Relaxed surfaces of NbMoC (Fdd2)

Miller indices refer to the conventional cell with roughly a = 9.7 Å, b = 10.8 Å, c = 6.1 Å. A slab's termination, or an adsorbate's site, needn't be the most stable one. Unless it was free, the lattice is the bulk crystal's, which may come from another functional.

A (101) slab (16 C, 16 Mo and 16 Nb atoms), relaxed in r2SCAN with the first 24 atoms held:
48
Lattice="5.6924 0 0 0 10.7608 0 0 0 23.7754" pbc="T T F"
Nb 1.815 0.853 9.995
Nb 4.661 1.837 9.995
Mo 1.789 6.199 9.964
Mo 4.635 7.252 9.964
C 0.816 2.747 10.604
C 3.677 5.437 10.594
C 0.831 8.013 10.594
C 3.662 10.704 10.604
Nb 2.701 3.544 11.237
Mo 5.53 4.562 11.201
Mo 2.683 8.889 11.201
Nb 5.547 9.907 11.237
Mo 3.421 0.819 12.538
Mo 0.575 1.872 12.538
Nb 3.446 6.234 12.569
Nb 0.6 7.217 12.569
C 5.309 0.057 13.168
C 2.463 2.633 13.168
C 5.293 5.323 13.178
C 2.447 8.128 13.178
Mo 4.315 3.509 13.775
Nb 1.486 4.527 13.811
Nb 4.332 8.924 13.811
Mo 1.469 9.942 13.775
Nb 0.149 6.294 7.63
Nb 2.995 7.157 7.63
Mo 0.181 0.902 7.748
Mo 3.027 1.788 7.748
C 4.925 2.746 7.876
C 1.998 5.264 7.914
C 4.844 8.187 7.914
C 2.079 10.705 7.876
Mo 1.041 3.524 8.644
Nb 3.896 4.526 8.635
Nb 1.049 8.925 8.635
Mo 3.888 9.927 8.644
Mo 5.076 6.204 15.094
Mo 2.23 7.247 15.094
Nb 5.073 0.866 15.169
Nb 2.227 1.824 15.169
C 1.232 0.005 15.878
C 4.078 2.686 15.878
C 1.251 5.544 15.872
C 4.097 7.907 15.872
Mo 3.115 4.538 15.997
Mo 0.269 8.913 15.997
Nb 0.239 3.688 16.22
Nb 3.085 9.762 16.22

A (110) slab (12 C, 12 Mo and 12 Nb atoms), relaxed in r2SCAN:
36
Lattice="6.0949 0 0 0 7.2156 0 0 0 24.9419" pbc="T T F"
Nb 6.08 5.773 7.527
Mo 3.018 5.727 7.627
Nb 1.516 3.462 8.537
C 3.017 1.952 8.737
Mo 4.545 3.405 8.662
C 6.089 1.993 8.829
C 4.575 5.524 8.889
C 1.483 5.674 8.939
Nb 4.571 0.538 9.174
Mo 1.49 0.593 9.289
Mo 6.076 5.337 10.396
Nb 3.039 5.398 10.421
Nb 3.044 2.603 10.977
Mo 6.052 2.653 10.992
Mo 1.491 0.262 12.059
Nb 4.573 0.268 12.077
C 1.503 2.366 12.446
C 6.077 5.981 12.423
C 4.551 2.455 12.496
C 3.03 6.055 12.519
Nb 1.526 4.552 12.865
Mo 4.538 4.558 12.883
Mo 3.004 2.167 13.95
Nb 6.092 2.218 13.965
Nb 6.087 6.638 14.521
Mo 3.029 6.699 14.546
Mo 4.537 4.227 15.653
Nb 1.523 4.282 15.768
C 4.53 6.362 16.003
C 3.042 2.828 16.113
C 1.528 6.512 16.052
C 6.065 2.868 16.205
Mo 1.498 1.415 16.28
Nb 4.563 1.358 16.405
Mo 6.065 6.309 17.315
Nb 3.033 6.263 17.415

A (111) slab (12 C, 12 Mo and 12 Nb atoms), relaxed in r2SCAN with the first 12 atoms held:
36
Lattice="5.6924 0 0 -1.6315 5.9644 0 0 0 27.7697" pbc="T T F"
C 3.245 0.261 12.034
Nb 5.13 0.706 12.949
Mo 4.219 3.651 12.947
C 0.414 2.692 13.186
Mo 2.267 1.64 13.356
Mo 1.373 4.601 13.401
C 3.261 5.016 14.298
Mo -0.58 5.544 15.224
Nb 0.183 2.558 15.311
C 2.03 1.474 15.468
Nb 3.915 0.483 15.696
Nb 3.029 3.446 15.736
C -0.101 2.485 7.64
Nb 1.822 2.947 8.286
C 2.909 4.907 8.363
Mo 0.992 5.746 8.618
Mo -0.957 3.955 8.731
Mo 5.422 0.892 8.786
C 1.625 1.309 9.626
Mo 3.506 1.804 10.593
Nb 2.585 4.774 10.661
C 4.46 3.707 10.811
Nb 0.651 2.702 11.054
Nb -0.234 5.684 11.096
C -0.822 4.002 16.668
Mo 1.787 1.439 17.577
Nb 1.048 4.449 17.608
C 3.659 0.458 17.845
Mo 3.914 5.365 18.014
Mo 4.607 2.377 18.063
C 0.825 2.769 18.956
Mo 2.731 3.389 19.664
Nb 3.458 0.344 19.926
Nb 0.643 1.088 20.208
Nb -0.193 4.191 20.203
C 3.592 5.169 20.301

A (120) slab (20 C, 20 Mo and 20 Nb atoms), relaxed in r2SCAN:
60
Lattice="6.0949 0 0 -3.0475 11.0188 0 0 0 26.4278" pbc="T T F"
C 4.453 3.758 7.743
Nb 0.06 0.105 8.388
Nb 1.522 5.562 8.448
C 0.009 7.037 8.396
Mo 2.962 0.188 8.526
C 3.044 7.045 8.482
Nb 0.025 2.96 8.649
Mo -1.526 5.579 8.6
Mo 2.971 2.912 8.697
Nb -1.518 8.539 8.679
Mo 1.515 8.477 8.785
C 1.528 10.451 9.585
C -1.558 10.505 9.746
Nb 4.573 1.392 10.692
Nb 0.006 6.973 10.717
Mo 3.009 6.981 10.742
Mo 1.475 1.382 10.805
C 3.018 2.878 10.789
C -0.014 2.908 10.851
Nb 1.516 4.401 10.971
Mo 4.55 4.421 10.962
Mo 3.008 9.773 11.014
Nb 0.007 9.826 11.055
C -1.541 6.257 12.034
C 1.506 6.319 12.109
Mo -0.038 2.794 13.042
Nb 3.048 2.775 13.017
Nb -1.52 8.201 13.087
Mo 1.488 8.221 13.12
C 3.031 9.688 13.159
Mo 1.488 0.171 13.308
Nb 4.575 0.19 13.341
C -0.017 9.722 13.269
Mo -0.038 5.597 13.386
Nb 3.048 5.617 13.411
C 1.506 2.072 14.318
C 4.554 2.134 14.394
Mo -0.04 9.637 15.414
Nb 3.055 9.585 15.373
Nb 1.516 3.99 15.456
Mo 4.55 3.971 15.466
C -0.014 5.483 15.577
C 3.018 5.513 15.639
Mo 1.475 7.01 15.623
Nb 0.006 1.419 15.711
Mo 3.009 1.41 15.686
Nb -1.522 7 15.735
C 1.49 8.905 16.682
C -1.52 8.96 16.843
Mo -1.533 10.934 17.643
Mo 2.971 5.479 17.731
Nb 1.53 10.871 17.749
Mo 4.569 2.813 17.828
Nb 0.025 5.432 17.779
C 3.044 1.346 17.946
Mo 2.962 8.204 17.902
C 0.009 1.354 18.032
Nb 1.522 2.83 17.979
Nb 0.06 8.287 18.04
C 4.453 4.633 18.685
